Relaxed structures from a DFT study of NbN (Fm-3m); in tension along [100]

They can include metastable forms, forms that only their symmetry keeps from distorting, and reference structures, such as a clean host or a free molecule. Many lattices were held, and may come from another functional.

The crystal (NbN), relaxed in r2SCAN with its tensile strain held at 1% and its other strains free:
{"group": "I4/mmm", "cell": {"a": 3.114, "c": 4.455}, "sites": [["N", "2b", 0, 0, 0.5], ["Nb", "2a", 0, 0, 0]]}

The crystal (NbN), relaxed in r2SCAN with its tensile strain held at 2.5% and its other strains free:
{"group": "I4/mmm", "cell": {"a": 3.106, "c": 4.521}, "sites": [["N", "2b", 0, 0, 0.5], ["Nb", "2a", 0, 0, 0]]}

The crystal (NbN), relaxed in r2SCAN with its tensile strain held at 5% and its other strains free:
{"group": "I4/mmm", "cell": {"a": 3.093, "c": 4.632}, "sites": [["N", "2b", 0, 0, 0.5], ["Nb", "2a", 0, 0, 0]]}

The crystal (NbN), relaxed in r2SCAN with its tensile strain held at 7.5% and its other strains free:
{"group": "I4/mmm", "cell": {"a": 3.079, "c": 4.742}, "sites": [["N", "2b", 0, 0, 0.5], ["Nb", "2a", 0, 0, 0]]}

The crystal (NbN), relaxed in r2SCAN with its tensile strain held at 10% and its other strains free:
{"group": "I4/mmm", "cell": {"a": 3.066, "c": 4.852}, "sites": [["N", "2b", 0, 0, 0.5], ["Nb", "2a", 0, 0, 0]]}

The crystal (NbN), relaxed in r2SCAN with its tensile strain held at 15% and its other strains free:
{"group": "I4/mmm", "cell": {"a": 3.042, "c": 5.073}, "sites": [["N", "2b", 0, 0, 0.5], ["Nb", "2a", 0, 0, 0]]}

The crystal (NbN), relaxed in r2SCAN with its tensile strain held at 12.5% and its other strains free:
{"group": "I4/mmm", "cell": {"a": 3.054, "c": 4.963}, "sites": [["N", "2b", 0, 0, 0.5], ["Nb", "2a", 0, 0, 0]]}

The crystal (NbN), relaxed in PBEsol with its tensile strain held at 1% and its other strains free:
{"group": "I4/mmm", "cell": {"a": 3.093, "c": 4.424}, "sites": [["N", "2b", 0, 0, 0.5], ["Nb", "2a", 0, 0, 0]]}

The crystal (NbN), relaxed in PBEsol with its tensile strain held at 2.5% and its other strains free:
{"group": "I4/mmm", "cell": {"a": 3.085, "c": 4.49}, "sites": [["N", "2b", 0, 0, 0.5], ["Nb", "2a", 0, 0, 0]]}

The crystal (NbN), relaxed in PBEsol with its tensile strain held at 5% and its other strains free:
{"group": "I4/mmm", "cell": {"a": 3.072, "c": 4.6}, "sites": [["N", "2b", 0, 0, 0.5], ["Nb", "2a", 0, 0, 0]]}

The crystal (NbN), relaxed in PBEsol with its tensile strain held at 7.5% and its other strains free:
{"group": "I4/mmm", "cell": {"a": 3.059, "c": 4.709}, "sites": [["N", "2b", 0, 0, 0.5], ["Nb", "2a", 0, 0, 0]]}

The crystal (NbN), relaxed in PBEsol with its tensile strain held at 10% and its other strains free:
{"group": "I4/mmm", "cell": {"a": 3.047, "c": 4.819}, "sites": [["N", "2b", 0, 0, 0.5], ["Nb", "2a", 0, 0, 0]]}

The crystal (NbN), relaxed in PBEsol with its tensile strain held at 15% and its other strains free:
{"group": "I4/mmm", "cell": {"a": 3.024, "c": 5.038}, "sites": [["N", "2b", 0, 0, 0.5], ["Nb", "2a", 0, 0, 0]]}

The crystal (NbN), relaxed in PBEsol with its tensile strain held at 12.5% and its other strains free:
{"group": "I4/mmm", "cell": {"a": 3.035, "c": 4.928}, "sites": [["N", "2b", 0, 0, 0.5], ["Nb", "2a", 0, 0, 0]]}

The crystal (NbN), relaxed in RPBE with its tensile strain held at 1% and its other strains free:
{"group": "I4/mmm", "cell": {"a": 3.136, "c": 4.486}, "sites": [["N", "2b", 0, 0, 0.5], ["Nb", "2a", 0, 0, 0]]}

The crystal (NbN), relaxed in RPBE with its tensile strain held at 2.5% and its other strains free:
{"group": "I4/mmm", "cell": {"a": 3.127, "c": 4.553}, "sites": [["N", "2b", 0, 0, 0.5], ["Nb", "2a", 0, 0, 0]]}

The crystal (NbN), relaxed in RPBE with its tensile strain held at 5% and its other strains free:
{"group": "I4/mmm", "cell": {"a": 3.113, "c": 4.664}, "sites": [["N", "2b", 0, 0, 0.5], ["Nb", "2a", 0, 0, 0]]}

The crystal (NbN), relaxed in RPBE with its tensile strain held at 7.5% and its other strains free:
{"group": "I4/mmm", "cell": {"a": 3.099, "c": 4.775}, "sites": [["N", "2b", 0, 0, 0.5], ["Nb", "2a", 0, 0, 0]]}

The crystal (NbN), relaxed in RPBE with its tensile strain held at 10% and its other strains free:
{"group": "I4/mmm", "cell": {"a": 3.086, "c": 4.886}, "sites": [["N", "2b", 0, 0, 0.5], ["Nb", "2a", 0, 0, 0]]}

The crystal (NbN), relaxed in RPBE with its tensile strain held at 15% and its other strains free:
{"group": "I4/mmm", "cell": {"a": 3.062, "c": 5.108}, "sites": [["N", "2b", 0, 0, 0.5], ["Nb", "2a", 0, 0, 0]]}

The crystal (NbN), relaxed in RPBE with its tensile strain held at 12.5% and its other strains free:
{"group": "I4/mmm", "cell": {"a": 3.073, "c": 4.997}, "sites": [["N", "2b", 0, 0, 0.5], ["Nb", "2a", 0, 0, 0]]}
